Relaxed structures from a DFT study of B on In's site at the P core of the Lomer edge dislocation in InP (F-43m)

They can include metastable forms and reference structures, such as a clean host or a free molecule. Learned potentials proposed many of the starting structures, and made any amorphous part.

The defect in the dipole's cell (BIn279P280, charge +2), relaxed in r2SCAN:
560
Lattice="20.6708 -20.9767 -2.0937 20.6722 20.9767 2.0832 0 0 16.707" pbc="T T T"
In 20.694 -18.757 -0.003
P 18.718 -17.208 -0.004
P 22.854 -17.249 -0.004
In 21.262 -12.768 -0.005
In 25.398 -12.792 -0.006
In 17.206 -12.653 0.002
In 13.102 -12.505 -0.035
P 23.347 -11.254 -0.006
P 27.554 -11.334 -0.006
P 19.276 -11.201 -0.002
P 11.017 -11.115 -0.009
P 15.202 -11.138 -0.016
In 8.921 -6.967 0.001
In 13.12 -6.966 -0.001
In 17.192 -6.84 -0.002
In 21.206 -6.743 -0.003
In 25.368 -6.717 -0.005
In 29.584 -6.634 -0.007
In 33.799 -6.636 -0.008
P 11.02 -5.608 0
P 6.94 -5.432 0
P 15.101 -5.431 -0.001
P 19.122 -5.231 -0.003
P 23.235 -5.222 -0.004
P 27.422 -5.15 -0.009
P 35.97 -5.166 -0.009
P 31.69 -5.042 -0.005
In 9.08 -1.527 0.001
In 12.958 -1.525 -0.001
In 1.532 -0.768 0.002
In 5.627 -0.836 0.001
In 16.411 -0.834 -0.003
In 20.498 -0.767 -0.006
In 24.677 -0.737 -0.005
In 38.67 -0.731 -0.008
In 34.352 -0.615 -0.034
P 29.39 -2.015 2.02
In 29.902 2.78 1.962
In 33.432 2.753 2.039
In 25.551 8.263 2.04
P 20.226 -20.203 2.085
In 23.12 -15.772 2.085
In 19 -15.742 2.085
P 25.28 -14.304 2.082
P 21.106 -14.242 2.085
P 17.105 -14.091 2.084
In 19.294 -9.757 2.086
In 27.551 -9.78 2.083
In 31.693 -9.787 2.082
In 11.021 -9.721 2.083
In 15.212 -9.735 2.076
In 23.369 -9.749 2.083
P 8.916 -8.352 2.092
P 13.121 -8.349 2.092
P 17.253 -8.269 2.08
P 21.309 -8.219 2.085
P 25.454 -8.239 2.083
P 29.622 -8.188 2.083
In 11.02 -4.247 2.087
In 7.022 -4.048 2.108
In 15.019 -4.045 2.105
In 18.91 -3.774 2.089
In 23.024 -3.738 2.085
In 27.295 -3.603 2.056
In 36.114 -3.643 2.073
In 31.684 -3.469 2.07
P 5.254 -2.278 2.096
P 16.787 -2.276 2.092
P 20.88 -2.219 2.085
P 25.046 -2.199 2.083
P 38.34 -2.205 2.08
P 34.014 -2.086 2.066
In 8.527 2.04 2.126
In 13.513 2.041 2.125
In 4.209 2.202 2.102
In 17.829 2.203 2.1
In 22.009 2.218 2.091
In 26.095 2.25 2.091
In 37.269 2.252 2.079
P 11.021 3.239 2.095
P 6.471 3.619 2.084
P 15.57 3.618 2.082
P 19.854 3.727 2.087
P 23.982 3.766 2.087
P 27.794 4.074 2.071
P 35.551 4.059 2.074
P 31.68 4.485 2.075
In 8.947 8.034 2.088
In 13.103 8.032 2.087
In 17.327 8.178 2.082
In 21.47 8.196 2.078
In 29.585 8.501 2.073
P 11.025 9.624 2.087
P 15.169 9.638 2.084
P 19.383 9.71 2.082
P 23.477 9.735 2.066
P 27.49 9.859 2.074
In 25.52 14.14 2.082
In 17.355 14.246 2.084
In 21.512 14.225 2.082
P 19.483 15.75 2.083
P 23.59 15.748 2.083
P 9.111 -2.641 2.191
P 12.928 -2.64 2.19
P 30.567 1.407 4.105
P 32.797 1.389 4.149
In 20.7 -18.758 4.173
P 22.856 -17.25 4.172
P 18.725 -17.207 4.173
In 21.263 -12.764 4.174
In 25.398 -12.79 4.171
In 17.204 -12.663 4.175
In 13.128 -12.464 4.176
P 23.348 -11.25 4.173
P 27.552 -11.33 4.172
P 19.273 -11.205 4.173
P 11.019 -11.109 4.178
P 15.227 -11.114 4.178
In 8.94 -6.957 4.185
In 13.1 -6.954 4.184
In 17.188 -6.857 4.175
In 21.207 -6.742 4.173
In 25.376 -6.706 4.164
In 29.586 -6.625 4.167
In 33.799 -6.63 4.166
P 11.019 -5.577 4.203
P 6.934 -5.453 4.191
P 15.105 -5.449 4.189
P 19.117 -5.24 4.175
P 23.237 -5.22 4.173
P 35.97 -5.159 4.164
P 27.431 -5.13 4.152
P 31.692 -5.03 4.16
In 9.654 -1.163 4.244
In 12.385 -1.163 4.243
In 1.557 -0.763 4.181
In 5.702 -0.838 4.19
In 16.338 -0.838 4.187
In 20.483 -0.765 4.175
In 24.688 -0.731 4.172
In 38.696 -0.733 4.169
In 28.979 -0.626 4.161
In 34.408 -0.634 4.164
P 7.917 0.634 4.186
P 14.123 0.634 4.185
P 3.745 0.748 4.179
P 18.294 0.747 4.175
P 22.483 0.772 4.174
P 26.697 0.832 4.174
P 36.684 0.83 4.168
In 11.021 4.842 4.191
In 6.656 5.121 4.177
In 15.385 5.12 4.175
In 19.591 5.203 4.175
In 23.71 5.231 4.173
In 27.695 5.496 4.168
In 35.678 5.49 4.165
In 31.683 5.818 4.175
P 8.918 6.464 4.177
P 13.124 6.463 4.176
P 17.432 6.671 4.173
P 21.606 6.73 4.173
P 25.6 6.886 4.168
P 29.582 7.13 4.172
P 33.79 7.124 4.166
In 15.167 11.192 4.173
In 19.354 11.215 4.17
In 23.434 11.194 4.154
In 27.487 11.253 4.167
P 17.269 12.726 4.172
P 21.418 12.74 4.165
P 25.45 12.715 4.166
P 13.096 12.785 4.174
In 19.695 17.232 4.174
In 23.803 17.202 4.176
P 21.833 18.757 4.176
P 20.227 -20.205 6.26
In 23.12 -15.774 6.261
In 19 -15.743 6.262
P 25.277 -14.301 6.26
P 21.106 -14.243 6.261
P 17.106 -14.093 6.264
In 19.296 -9.757 6.26
In 27.552 -9.773 6.259
In 31.693 -9.782 6.259
In 11.021 -9.716 6.272
In 15.211 -9.729 6.279
In 23.377 -9.741 6.26
P 8.918 -8.348 6.276
P 13.121 -8.345 6.274
P 17.256 -8.27 6.269
P 21.312 -8.219 6.261
P 25.461 -8.224 6.26
P 29.623 -8.18 6.259
In 11.02 -4.133 6.271
In 7.048 -4.015 6.269
In 14.992 -4.014 6.269
In 18.906 -3.772 6.262
In 23.022 -3.734 6.261
In 36.12 -3.65 6.257
In 27.274 -3.64 6.259
In 31.694 -3.492 6.258
P 9.07 -2.586 6.269
P 12.97 -2.586 6.268
P 5.247 -2.279 6.269
P 16.794 -2.278 6.266
P 20.879 -2.222 6.261
P 25.047 -2.2 6.26
P 38.343 -2.206 6.256
P 29.373 -2.087 6.259
P 34.021 -2.098 6.257
In 8.504 2.037 6.278
In 13.536 2.037 6.277
In 4.207 2.196 6.269
In 17.832 2.194 6.266
In 22.008 2.217 6.262
In 26.096 2.249 6.26
In 37.281 2.251 6.256
In 29.912 2.748 6.258
In 33.458 2.749 6.258
P 11.02 3.226 6.266
P 6.457 3.626 6.265
P 15.583 3.624 6.263
P 19.853 3.725 6.261
P 23.982 3.767 6.26
P 27.807 4.065 6.259
P 35.567 4.063 6.257
P 31.685 4.463 6.258
In 8.943 8.035 6.267
In 13.099 8.034 6.266
In 17.315 8.183 6.262
In 21.452 8.205 6.261
In 25.503 8.316 6.261
In 29.578 8.52 6.26
P 11.021 9.626 6.265
P 15.161 9.644 6.264
P 19.368 9.718 6.262
P 23.437 9.771 6.259
P 27.478 9.868 6.263
In 25.517 14.125 6.261
In 17.354 14.249 6.26
In 21.517 14.213 6.261
P 19.488 15.743 6.261
P 23.591 15.74 6.263
In 20.693 -18.759 8.349
P 22.852 -17.252 8.349
P 18.717 -17.209 8.35
In 21.264 -12.766 8.348
In 25.399 -12.791 8.349
In 17.208 -12.653 8.346
P 23.349 -11.251 8.347
P 27.554 -11.331 8.346
P 19.277 -11.201 8.349
In 21.209 -6.741 8.349
P 23.238 -5.22 8.348
In 9.651 -1.216 8.349
In 12.39 -1.216 8.349
In 20.479 -0.766 8.349
In 24.687 -0.731 8.349
In 38.697 -0.733 8.343
P 14.105 0.622 8.35
P 18.291 0.744 8.349
P 22.481 0.77 8.347
P 26.697 0.832 8.346
P 36.685 0.83 8.344
In 19.591 5.201 8.349
In 23.709 5.23 8.349
In 27.695 5.495 8.35
In 31.683 5.817 8.343
P 21.606 6.73 8.349
P 29.582 7.129 8.347
In 19.697 17.233 8.349
P 21.832 18.757 8.349
In 13.102 -12.505 8.384
P 11.018 -11.117 8.36
P 15.204 -11.14 8.364
In 8.945 -6.926 8.351
In 13.097 -6.924 8.351
In 17.191 -6.837 8.35
In 25.378 -6.705 8.355
In 29.586 -6.624 8.35
In 33.799 -6.629 8.35
P 11.021 -5.547 8.351
P 6.933 -5.436 8.352
P 15.11 -5.436 8.351
P 19.126 -5.232 8.35
P 35.968 -5.157 8.351
P 27.432 -5.129 8.366
P 31.692 -5.029 8.357
In 1.56 -0.763 8.353
In 5.715 -0.835 8.352
In 16.325 -0.835 8.35
In 28.978 -0.626 8.357
In 34.408 -0.634 8.351
P 7.935 0.622 8.351
P 3.748 0.744 8.353
P 30.567 1.407 8.412
P 32.797 1.389 8.367
In 11.021 4.832 8.352
In 6.652 5.124 8.353
In 15.389 5.124 8.351
In 35.678 5.489 8.35
P 8.918 6.461 8.352
P 13.123 6.46 8.352
P 17.435 6.674 8.35
P 25.599 6.885 8.351
P 33.79 7.123 8.35
In 15.166 11.197 8.353
In 19.351 11.217 8.354
In 23.432 11.194 8.366
In 27.49 11.258 8.358
P 17.267 12.731 8.352
P 21.416 12.74 8.356
P 25.448 12.713 8.355
P 13.094 12.793 8.352
In 23.806 17.206 8.35
P 20.211 -20.204 10.438
In 23.12 -15.774 10.435
In 18.999 -15.745 10.438
P 25.281 -14.305 10.437
P 21.105 -14.243 10.437
P 17.118 -14.08 10.437
In 19.298 -9.756 10.438
In 27.553 -9.78 10.435
In 11.021 -9.702 10.436
In 15.219 -9.714 10.434
In 23.372 -9.749 10.436
P 8.919 -8.337 10.432
P 13.124 -8.338 10.43
P 17.264 -8.262 10.436
P 21.313 -8.219 10.437
P 25.457 -8.239 10.436
P 29.623 -8.188 10.434
In 11.021 -4.132 10.43
In 7.049 -4.012 10.433
In 14.994 -4.011 10.432
In 18.91 -3.766 10.437
In 23.025 -3.736 10.436
In 36.113 -3.642 10.442
In 31.684 -3.468 10.446
P 9.071 -2.584 10.431
P 12.971 -2.584 10.432
P 5.246 -2.276 10.437
P 16.796 -2.276 10.435
P 20.885 -2.217 10.44
P 25.048 -2.199 10.438
P 38.337 -2.202 10.433
P 34.012 -2.085 10.449
In 8.503 2.036 10.426
In 13.537 2.036 10.424
In 4.204 2.195 10.438
In 17.834 2.195 10.432
In 22.01 2.216 10.431
In 26.095 2.249 10.429
In 37.269 2.25 10.434
P 11.021 3.226 10.438
P 6.456 3.624 10.44
P 15.585 3.624 10.438
P 19.856 3.724 10.437
P 23.982 3.765 10.434
P 27.794 4.074 10.447
P 35.551 4.058 10.441
P 31.68 4.484 10.442
In 8.945 8.034 10.438
In 13.104 8.032 10.438
In 17.326 8.179 10.442
In 21.47 8.197 10.443
In 29.585 8.501 10.445
P 11.025 9.625 10.439
P 15.169 9.64 10.44
P 19.382 9.711 10.442
P 27.489 9.856 10.445
In 25.522 14.142 10.438
In 21.512 14.226 10.44
In 17.353 14.251 10.442
P 23.587 15.746 10.438
P 19.482 15.75 10.44
In 27.296 -3.602 10.462
P 29.391 -2.014 10.498
In 33.432 2.752 10.477
In 25.549 8.263 10.479
P 23.476 9.736 10.454
In 29.902 2.78 10.555
In 20.685 -18.758 12.524
P 22.849 -17.251 12.524
P 18.706 -17.21 12.526
In 21.264 -12.767 12.526
In 25.4 -12.792 12.524
In 17.211 -12.652 12.526
In 13.127 -12.461 12.527
P 23.349 -11.254 12.525
P 27.555 -11.334 12.524
P 19.28 -11.199 12.528
P 11.026 -11.096 12.526
P 15.227 -11.113 12.524
In 8.941 -6.944 12.52
In 13.102 -6.945 12.519
In 17.195 -6.846 12.526
In 21.207 -6.742 12.525
In 25.369 -6.717 12.524
In 29.585 -6.633 12.524
In 33.799 -6.636 12.523
P 11.021 -5.569 12.501
P 6.934 -5.443 12.515
P 15.108 -5.444 12.513
P 19.123 -5.233 12.524
P 23.236 -5.222 12.524
P 27.423 -5.15 12.527
P 35.97 -5.165 12.523
P 31.69 -5.042 12.521
In 9.654 -1.165 12.46
In 12.387 -1.165 12.461
In 1.547 -0.761 12.528
In 5.699 -0.837 12.516
In 16.34 -0.836 12.515
In 20.484 -0.76 12.527
In 24.675 -0.737 12.525
In 38.672 -0.729 12.521
In 34.352 -0.614 12.55
P 7.917 0.633 12.519
P 14.125 0.633 12.516
P 3.74 0.747 12.528
P 18.299 0.748 12.523
P 22.488 0.772 12.52
P 26.675 0.823 12.511
P 36.65 0.833 12.522
In 11.026 4.841 12.513
In 6.658 5.119 12.529
In 15.399 5.117 12.528
In 19.62 5.196 12.53
In 23.756 5.219 12.534
In 35.696 5.509 12.512
P 8.921 6.462 12.527
P 13.133 6.46 12.527
P 17.453 6.664 12.53
P 21.643 6.717 12.53
P 29.596 7.121 12.54
In 11.024 11.19 12.527
In 15.169 11.192 12.528
In 19.355 11.215 12.528
In 23.43 11.203 12.528
In 27.494 11.269 12.523
P 17.27 12.726 12.528
P 21.414 12.745 12.528
P 25.448 12.719 12.524
P 13.097 12.785 12.528
In 19.693 17.238 12.528
In 23.805 17.21 12.524
P 21.83 18.759 12.525
In 28.989 -0.504 12.597
P 32.702 1.418 12.591
In 27.813 5.373 12.623
In 31.65 5.738 12.588
P 25.702 6.804 12.567
P 33.751 7.071 12.563
P 30.471 1.655 12.882
P 9.112 -2.638 14.517
P 12.929 -2.639 14.516
P 20.208 -20.201 14.615
In 23.121 -15.774 14.613
In 18.998 -15.745 14.614
P 25.281 -14.305 14.613
P 21.106 -14.245 14.614
P 17.117 -14.078 14.618
In 19.297 -9.755 14.617
In 27.552 -9.781 14.612
In 11.021 -9.706 14.617
In 15.222 -9.719 14.615
In 23.371 -9.75 14.613
P 8.917 -8.34 14.61
P 13.126 -8.341 14.61
P 17.262 -8.26 14.618
P 21.312 -8.218 14.615
P 25.455 -8.239 14.613
P 29.623 -8.191 14.612
In 11.02 -4.246 14.62
In 7.023 -4.044 14.601
In 15.019 -4.045 14.599
In 18.909 -3.774 14.612
In 23.02 -3.74 14.613
In 36.116 -3.654 14.611
In 27.273 -3.633 14.612
In 31.675 -3.496 14.612
P 5.254 -2.276 14.612
P 16.786 -2.276 14.609
P 20.879 -2.219 14.612
P 25.041 -2.202 14.614
P 38.334 -2.203 14.61
P 29.367 -2.077 14.612
P 34.003 -2.117 14.611
In 8.53 2.039 14.58
In 13.531 2.041 14.578
In 4.206 2.202 14.606
In 17.873 2.206 14.602
In 22.113 2.225 14.613
In 26.285 2.256 14.613
In 37.251 2.251 14.61
B 30.11 2.829 14.612
In 33.473 2.796 14.612
P 11.029 3.238 14.609
P 6.471 3.617 14.622
P 15.597 3.615 14.62
P 19.919 3.717 14.614
P 24.131 3.755 14.614
P 28.311 3.767 14.612
P 35.566 4.099 14.612
P 31.46 4.24 14.612
In 8.948 8.033 14.615
In 13.105 8.031 14.614
In 17.328 8.178 14.615
In 21.471 8.196 14.615
In 25.531 8.288 14.612
In 29.589 8.529 14.612
P 11.026 9.623 14.616
P 15.171 9.637 14.616
P 19.384 9.709 14.615
P 23.464 9.752 14.614
P 27.485 9.869 14.61
In 25.517 14.135 14.612
In 17.355 14.247 14.616
In 21.513 14.226 14.614
P 19.482 15.75 14.615
P 23.589 15.747 14.612
P 30.472 1.655 16.343
In 28.99 -0.504 16.628
P 32.702 1.418 16.633
In 27.813 5.373 16.602
In 31.65 5.739 16.636
P 7.941 0.66 16.707
P 14.101 0.66 16.707
P 3.715 0.774 16.708
P 18.323 0.774 16.707
P 22.491 0.775 16.709
P 26.676 0.824 16.717
P 36.65 0.833 16.698
In 11.026 4.84 16.704
In 6.66 5.124 16.706
In 15.397 5.122 16.702
In 19.619 5.195 16.698
In 23.756 5.22 16.693
In 35.695 5.51 16.71
P 8.923 6.462 16.705
P 13.131 6.46 16.704
P 17.452 6.663 16.702
P 21.642 6.716 16.699
P 25.703 6.806 16.658
P 29.596 7.122 16.684
P 33.75 7.073 16.66
In 11.024 11.188 16.705
In 15.169 11.191 16.704
In 19.356 11.215 16.702
In 23.431 11.203 16.7
In 27.491 11.263 16.697
P 17.271 12.725 16.703
P 21.415 12.745 16.701
P 25.45 12.721 16.702
P 13.097 12.784 16.704
In 19.691 17.237 16.702
In 23.802 17.206 16.699
P 21.831 18.759 16.7
